Relaxed structures from a DFT study of F at the coincidence interface of Mo(110) with N-terminated TiN(111)

They can include metastable forms and reference structures, such as a clean host or a free molecule. Learned potentials proposed many of the starting structures, and made any amorphous part.

A slab (FMo83N52Ti39), relaxed in r2SCAN with the first 40 atoms held:
175
Lattice="7.2762 2.5725 0 -1.819 12.8626 0 0 0 32.88" pbc="T T F"
Ti 1.447 0.794 12.41
Ti 2.827 3.326 12.444
Ti 5.783 3.336 12.438
Ti 1.125 11.125 12.406
Ti 4.052 11.103 12.439
Ti 2.544 13.684 12.387
Ti 5.472 13.695 12.376
Ti -0.108 3.313 12.483
Ti 4.223 5.902 12.506
Ti -0.28 8.522 12.495
Ti 5.615 8.504 12.55
Ti 1.272 5.947 12.568
Ti 2.655 8.497 12.605
N 1.364 2.379 13.618
N 4.292 2.438 13.577
N 1.12 12.862 13.637
N 5.439 15.36 13.578
N 2.763 4.922 13.72
N 5.657 4.893 13.733
N -0.326 10.363 13.742
N 4.077 12.933 13.737
N -0.099 4.889 13.768
N 4.308 7.502 13.803
N 2.532 10.395 13.789
N 5.403 10.395 13.829
N 1.118 7.726 13.937
Mo 1.327 3.854 15.044
Mo 4.039 3.883 15.068
Mo 5.771 6.43 15.09
Mo 2.882 6.502 15.072
Mo 1.113 11.383 15.127
Mo 5.624 13.909 15.115
Mo 2.06 1.147 15.241
Mo 6.667 3.719 15.226
Mo -0.511 8.806 15.199
Mo 3.935 11.397 15.161
Mo 2.918 13.994 15.183
Mo 0.17 6.25 15.302
Mo 4.79 8.903 15.285
Mo 2.164 9.014 15.379
F 3.924 14.456 3.836
Ti 3.934 14.473 5.6
N 4.278 2.511 6.372
N 4.021 12.756 6.388
N 5.428 15.355 6.35
N 1.359 2.486 6.542
N 5.707 5.085 6.544
N -0.311 10.207 6.538
N 1.07 12.772 6.509
N -0.173 5.086 6.59
N 2.774 5.074 6.57
N 1.238 7.648 6.601
N 4.172 7.65 6.595
N 2.63 10.221 6.574
N 5.57 10.224 6.583
Ti -0.123 1.563 7.254
Ti 2.882 1.619 7.258
Ti 1.302 4.189 7.335
Ti 4.26 4.155 7.27
Ti -0.458 11.918 7.257
Ti 2.569 11.973 7.283
Ti 5.459 11.964 7.291
Ti -0.235 6.796 7.385
Ti 2.71 6.775 7.378
Ti 5.644 6.788 7.367
Ti 1.167 9.364 7.365
Ti 4.102 9.365 7.375
N 1.399 0.776 8.786
N 2.834 3.359 8.826
N -0.115 3.383 8.89
N 5.757 3.434 8.874
N 1.295 5.932 8.921
N 4.218 5.951 8.912
N -0.232 8.477 8.91
N 2.696 8.496 8.922
N 5.627 8.504 8.921
N 1.161 11.042 8.862
N 4.093 11.074 8.853
N 2.5 13.617 8.852
N 5.548 13.596 8.868
Ti 1.367 2.45 9.943
Ti 4.335 2.438 9.876
Ti 4.026 12.793 9.905
Ti 5.408 15.317 9.886
Ti 2.77 5.051 9.999
Ti 5.704 5.056 9.962
Ti -0.295 10.185 9.989
Ti 2.644 10.204 10.022
Ti 1.086 12.742 9.956
Ti -0.157 5.068 10.058
Ti 1.255 7.633 10.096
Ti 4.177 7.651 10.086
Ti 5.599 10.207 10.053
N -0.065 1.629 11.196
N 2.875 1.641 11.165
N 4.27 4.203 11.228
N -0.356 11.936 11.18
N 2.592 11.938 11.205
N 5.518 11.936 11.243
N 3.988 14.502 11.153
N 1.332 4.198 11.268
N -0.209 6.779 11.335
N 2.733 6.769 11.338
N 5.67 6.776 11.307
N 1.2 9.355 11.302
N 4.123 9.356 11.33
Mo 2.982 2.508 17.339
Mo 5.728 2.49 17.34
Mo 0.259 2.512 17.376
Mo 2.099 5.074 17.389
Mo 4.808 5.091 17.383
Mo -0.625 12.757 17.374
Mo 2.093 12.764 17.407
Mo 4.814 12.762 17.417
Mo -0.646 5.048 17.468
Mo 1.176 7.623 17.493
Mo 3.909 7.619 17.484
Mo 0.253 10.208 17.452
Mo 2.998 10.229 17.518
Mo 5.718 10.216 17.491
Mo 2.082 1.207 19.627
Mo 1.199 3.772 19.638
Mo 3.921 3.775 19.626
Mo 6.641 3.778 19.619
Mo 2.976 14.071 19.646
Mo 0.273 6.338 19.682
Mo 3.007 6.342 19.664
Mo 5.739 6.337 19.656
Mo -0.66 8.917 19.677
Mo 2.077 8.921 19.693
Mo 4.815 8.913 19.696
Mo -1.581 11.502 19.651
Mo 1.144 11.5 19.661
Mo 3.881 11.503 19.678
Mo 0.259 2.486 21.862
Mo 2.982 2.49 21.877
Mo 5.708 2.484 21.882
Mo 2.091 5.048 21.887
Mo -0.638 5.057 21.89
Mo 4.812 5.057 21.865
Mo 1.179 7.63 21.895
Mo 3.908 7.63 21.897
Mo 0.265 10.22 21.882
Mo 2.993 10.21 21.888
Mo 5.722 10.218 21.902
Mo -0.654 12.789 21.865
Mo 2.084 12.806 21.882
Mo 4.814 12.792 21.885
Mo 2.103 1.187 24.104
Mo 1.191 3.779 24.111
Mo 3.936 3.764 24.126
Mo 6.639 3.791 24.05
Mo 0.268 6.347 24.138
Mo 3.002 6.348 24.139
Mo 5.743 6.347 24.149
Mo -0.662 8.918 24.115
Mo 4.807 8.918 24.143
Mo -1.58 11.523 24.118
Mo 1.158 11.487 24.061
Mo 3.864 11.512 24.134
Mo 2.991 14.07 24.146
Mo 2.065 8.922 24.155
Mo 0.356 2.439 26.232
Mo 3.065 2.578 26.188
Mo 2.112 5.066 26.235
Mo 4.877 5.053 26.211
Mo 2.929 10.217 26.214
Mo 5.693 10.203 26.234
Mo 0.168 10.259 26.233
Mo 4.741 12.689 26.198
Mo -0.634 5.051 26.259
Mo 1.168 7.643 26.257
Mo 3.907 7.632 26.258
Mo 0.595 12.759 26.404
Mo 5.361 15.382 26.403
